Relaxed structures: Pm-3m NiAl(111) on Fm-3m Rh(111)

4 cells of NiAl(111) on 9 of Rh(111), with [01-1] along [10-1]; the film is strained by −0.4% and −0.4% in the plane and +0.4% along its normal. The learned potential PET-MAD placed the film on the substrate, for up to three pairs of terminations. DFT then relaxed up to 6 Å on each side of the interface, with the rest of the substrate held and the rest of the film rigid, and the same atoms of each slab alone.

The interface (28 Al, 28 Ni and 54 Rh atoms), relaxed in r2SCAN+rVV10:
110
Lattice="8.0494 0 0 -4.0247 6.971 0 0 0 38.4" pbc="T T F"
Rh 1.344 0.774 7.628
Rh 4.027 0.774 7.628
Rh 6.71 0.774 7.628
Rh 0.002 3.098 7.628
Rh 2.685 3.098 7.628
Rh 5.368 3.098 7.628
Rh -1.339 5.421 7.628
Rh 1.344 5.421 7.628
Rh 4.027 5.421 7.628
Rh 0.001 1.547 9.767
Rh 2.684 1.547 9.767
Rh 5.367 1.547 9.767
Rh -1.341 3.87 9.767
Rh 1.342 3.87 9.767
Rh 4.026 3.87 9.767
Rh -2.682 6.194 9.767
Rh 0.001 6.194 9.767
Rh 2.684 6.194 9.767
Rh 0.006 0.005 11.93
Rh 2.689 0.005 11.93
Rh 5.372 0.005 11.93
Rh -1.336 2.328 11.93
Rh 1.348 2.328 11.93
Rh 4.031 2.328 11.93
Rh -2.677 4.652 11.93
Rh 0.006 4.652 11.93
Rh 2.689 4.652 11.93
Rh 1.355 0.747 14.108
Rh 4.054 0.761 14.114
Rh 6.712 0.765 14.12
Rh 0 3.097 14.111
Rh 2.715 3.103 14.099
Rh 5.379 3.095 14.147
Rh 1.354 5.441 14.112
Rh -1.331 5.419 14.158
Rh 4.044 5.417 14.153
Rh -0.029 1.527 16.226
Rh 2.695 1.537 16.212
Rh 1.341 3.932 16.188
Rh 5.36 1.53 16.354
Rh -1.365 3.877 16.36
Rh 4.028 3.881 16.359
Rh -2.694 6.191 16.397
Rh 0.012 6.224 16.363
Rh 2.663 6.218 16.375
Rh 1.33 2.375 18.208
Rh 2.656 0.063 18.537
Rh -1.293 2.303 18.509
Rh 3.956 2.295 18.49
Rh 0.027 4.614 18.464
Rh 2.634 4.604 18.478
Rh 0.012 0.066 18.562
Rh 5.347 4.633 18.773
Rh 1.331 6.912 19.33
Al 1.325 1.966 20.417
Al 5.344 2.327 20.43
Al -0.857 5.615 20.422
Al 3.506 5.61 20.429
Ni 1.328 4.461 20.944
Ni 3.374 0.989 21.138
Ni 7.326 0.989 21.136
Ni 5.355 4.48 21.476
Al 1.325 6.758 21.874
Al -0.641 3.306 21.952
Al 3.296 3.306 21.953
Al -2.698 6.811 22.047
Ni 1.328 2.144 22.8
Ni 5.353 2.154 22.821
Ni -0.689 5.621 22.835
Ni 3.343 5.622 22.832
Al 3.344 0.985 23.628
Al 7.36 0.984 23.626
Al 1.328 4.466 23.583
Al 5.351 4.466 23.762
Ni 1.327 6.781 24.364
Ni -0.662 3.301 24.457
Ni 3.322 3.301 24.462
Ni -2.695 6.809 24.503
Al 5.353 2.127 25.305
Al 1.328 2.151 25.302
Al -0.666 5.636 25.309
Al 3.322 5.636 25.31
Ni 3.341 0.984 26.127
Ni 7.366 0.984 26.127
Ni 1.329 4.469 26.127
Ni 5.354 4.469 26.127
Al -0.684 3.305 26.978
Al 3.341 3.305 26.978
Al -2.696 6.791 26.978
Al 1.329 6.791 26.978
Ni 1.329 2.142 27.775
Ni 5.354 2.142 27.775
Ni -0.683 5.628 27.775
Ni 3.341 5.628 27.775
Al 3.341 0.981 28.569
Al 7.366 0.981 28.569
Al 1.329 4.467 28.569
Al 5.353 4.467 28.569
Ni -0.683 3.307 29.474
Ni 3.342 3.307 29.474
Ni -2.696 6.792 29.474
Ni 1.329 6.792 29.474
Al 1.329 2.144 30.314
Al 5.354 2.144 30.314
Al -0.683 5.63 30.314
Al 3.341 5.63 30.314
Ni 3.343 0.983 30.832
Ni 7.367 0.983 30.832
Ni 1.33 4.468 30.832
Ni 5.355 4.468 30.832

The strained slab of Pm-3m NiAl(111) alone (28 Al and 28 Ni atoms), relaxed in r2SCAN+rVV10:
56
Lattice="8.0494 0 0 -4.0247 6.971 0 0 0 24" pbc="T T F"
Al 1.319 2.142 6.761
Al 5.344 2.142 6.761
Al -0.693 5.627 6.761
Al 3.332 5.627 6.761
Ni 3.346 0.972 7.613
Ni 7.371 0.972 7.613
Ni 1.334 4.457 7.613
Ni 5.359 4.457 7.613
Al -0.675 3.294 8.285
Al 3.349 3.294 8.285
Al -2.688 6.779 8.285
Al 1.337 6.779 8.285
Ni 1.336 2.132 9.198
Ni 5.361 2.132 9.198
Ni -0.676 5.618 9.198
Ni 3.349 5.618 9.198
Al 3.354 0.967 10.024
Al 7.378 0.968 10.024
Al 1.341 4.453 10.024
Al 5.366 4.453 10.024
Ni -0.661 3.285 10.82
Ni 3.364 3.285 10.82
Ni -2.673 6.771 10.821
Ni 1.351 6.771 10.82
Al 1.348 2.126 11.677
Al 5.373 2.126 11.677
Al -0.664 5.611 11.677
Al 3.36 5.611 11.677
Ni 3.356 0.967 12.498
Ni 7.381 0.967 12.498
Ni 1.344 4.453 12.498
Ni 5.369 4.453 12.498
Al -0.669 3.289 13.349
Al 3.356 3.289 13.349
Al -2.681 6.774 13.349
Al 1.344 6.774 13.349
Ni 1.344 2.126 14.145
Ni 5.368 2.126 14.145
Ni -0.669 5.611 14.145
Ni 3.356 5.611 14.145
Al 3.356 0.965 14.94
Al 7.38 0.965 14.94
Al 1.343 4.45 14.94
Al 5.368 4.45 14.94
Ni -0.668 3.29 15.845
Ni 3.356 3.29 15.845
Ni -2.681 6.776 15.845
Ni 1.344 6.776 15.845
Al 1.344 2.127 16.685
Al 5.369 2.127 16.685
Al -0.669 5.613 16.685
Al 3.356 5.613 16.685
Ni 3.357 0.966 17.203
Ni 7.382 0.966 17.203
Ni 1.345 4.452 17.203
Ni 5.37 4.452 17.203

The interface (28 Al, 28 Ni and 54 Rh atoms), relaxed in r2SCAN+rVV10:
110
Lattice="8.0494 0 0 -4.0247 6.971 0 0 0 38.4" pbc="T T F"
Rh 1.344 0.774 7.611
Rh 4.027 0.774 7.611
Rh 6.71 0.774 7.611
Rh 0.002 3.098 7.611
Rh 2.685 3.098 7.611
Rh 5.368 3.098 7.611
Rh -1.339 5.421 7.611
Rh 1.344 5.421 7.611
Rh 4.027 5.421 7.611
Rh 0.001 1.547 9.75
Rh 2.684 1.547 9.75
Rh 5.367 1.547 9.75
Rh -1.341 3.87 9.75
Rh 1.342 3.87 9.75
Rh 4.026 3.87 9.75
Rh -2.682 6.194 9.75
Rh 0.001 6.194 9.75
Rh 2.684 6.194 9.75
Rh 0.006 0.005 11.913
Rh 2.689 0.005 11.913
Rh 5.372 0.005 11.913
Rh -1.336 2.328 11.913
Rh 1.348 2.328 11.913
Rh 4.031 2.328 11.913
Rh -2.677 4.652 11.913
Rh 0.006 4.652 11.913
Rh 2.689 4.652 11.913
Rh 1.369 0.778 14.106
Rh 4.031 0.774 14.11
Rh 6.724 0.772 14.088
Rh 0.025 3.102 14.105
Rh 5.376 3.103 14.111
Rh -1.324 5.418 14.093
Rh 1.357 5.408 14.105
Rh 4.041 5.406 14.106
Rh 2.698 3.096 14.159
Rh 0.018 1.572 16.246
Rh 5.335 1.573 16.248
Rh 2.678 6.179 16.247
Rh -1.346 3.898 16.274
Rh -2.678 6.2 16.267
Rh -0.018 6.197 16.274
Rh 2.679 1.555 16.374
Rh 1.329 3.887 16.377
Rh 4.023 3.883 16.375
Rh 5.399 0.038 18.332
Rh 7.988 0.043 18.331
Rh 6.697 2.286 18.331
Rh 1.302 2.321 18.588
Rh 4.026 2.33 18.578
Rh -2.662 4.681 18.551
Rh -0.045 4.68 18.576
Rh 2.672 4.694 18.595
Rh -1.355 6.946 18.552
Ni -1.362 3.294 20.422
Ni -3.208 6.5 20.421
Ni 0.495 6.508 20.422
Ni 2.664 3.107 20.499
Al 6.699 0.783 20.582
Al 2.671 0.855 20.897
Al 0.718 4.235 20.909
Al 4.618 4.23 20.892
Ni 0.627 1.915 21.793
Ni 4.72 1.923 21.801
Ni 2.682 5.473 21.792
Ni -1.349 5.427 21.884
Al -1.341 3.088 22.705
Al 2.68 3.102 22.744
Al -3.365 6.591 22.708
Al 0.681 6.59 22.706
Ni 6.706 0.777 23.402
Ni 2.686 0.762 23.476
Ni 0.659 4.268 23.482
Ni 4.708 4.266 23.475
Al 0.659 1.935 24.3
Al 4.7 1.935 24.302
Al -1.344 5.424 24.328
Al 2.68 5.435 24.299
Ni -1.35 3.1 25.131
Ni 2.674 3.105 25.126
Ni -3.362 6.59 25.133
Ni 0.667 6.592 25.131
Al 2.683 0.776 25.96
Al 6.708 0.776 25.96
Al 0.671 4.261 25.96
Al 4.695 4.261 25.96
Ni 0.671 1.938 26.797
Ni 4.696 1.938 26.797
Ni -1.341 5.423 26.797
Ni 2.684 5.423 26.797
Al -1.341 3.1 27.613
Al 2.684 3.1 27.613
Al -3.353 6.585 27.613
Al 0.672 6.585 27.613
Ni 2.682 0.775 28.412
Ni 6.706 0.775 28.412
Ni 0.669 4.261 28.412
Ni 4.694 4.261 28.412
Al 0.669 1.938 29.342
Al 4.694 1.938 29.342
Al -1.343 5.423 29.342
Al 2.682 5.423 29.342
Ni -1.341 3.1 30.038
Ni 2.683 3.1 30.038
Ni -3.354 6.586 30.038
Ni 0.671 6.586 30.038
Al 2.681 0.776 30.853
Al 6.706 0.776 30.853
Al 0.669 4.261 30.853
Al 4.694 4.261 30.853

The strained slab of Pm-3m NiAl(111) alone (28 Al and 28 Ni atoms), relaxed in r2SCAN+rVV10:
56
Lattice="8.0494 0 0 -4.0247 6.971 0 0 0 24" pbc="T T F"
Ni -1.344 3.101 6.787
Ni 2.681 3.101 6.787
Ni -3.356 6.587 6.787
Ni 0.669 6.587 6.787
Al 2.68 0.778 7.294
Al 6.705 0.778 7.294
Al 0.668 4.263 7.294
Al 4.693 4.263 7.294
Ni 0.664 1.942 8.122
Ni 4.688 1.942 8.122
Ni -1.349 5.428 8.122
Ni 2.676 5.428 8.122
Al -1.342 3.099 9.055
Al 2.683 3.099 9.055
Al -3.354 6.585 9.055
Al 0.671 6.585 9.055
Ni 2.688 0.773 9.83
Ni 6.713 0.772 9.83
Ni 0.676 4.258 9.83
Ni 4.7 4.258 9.83
Al 0.673 1.936 10.643
Al 4.697 1.936 10.643
Al -1.34 5.422 10.643
Al 2.685 5.422 10.644
Ni -1.345 3.101 11.479
Ni 2.68 3.101 11.479
Ni -3.357 6.586 11.479
Ni 0.667 6.587 11.479
Al 2.684 0.775 12.309
Al 6.709 0.775 12.309
Al 0.672 4.26 12.309
Al 4.697 4.26 12.309
Ni 0.672 1.937 13.147
Ni 4.697 1.937 13.147
Ni -1.34 5.422 13.147
Ni 2.685 5.422 13.147
Al -1.34 3.099 13.962
Al 2.685 3.099 13.962
Al -3.352 6.584 13.962
Al 0.673 6.584 13.962
Ni 2.683 0.774 14.761
Ni 6.707 0.774 14.761
Ni 0.671 4.26 14.761
Ni 4.695 4.26 14.761
Al 0.671 1.936 15.692
Al 4.695 1.936 15.692
Al -1.342 5.422 15.692
Al 2.683 5.422 15.692
Ni -1.34 3.099 16.387
Ni 2.685 3.099 16.387
Ni -3.352 6.584 16.387
Ni 0.672 6.584 16.387
Al 2.683 0.775 17.203
Al 6.707 0.775 17.203
Al 0.67 4.26 17.203
Al 4.695 4.26 17.203
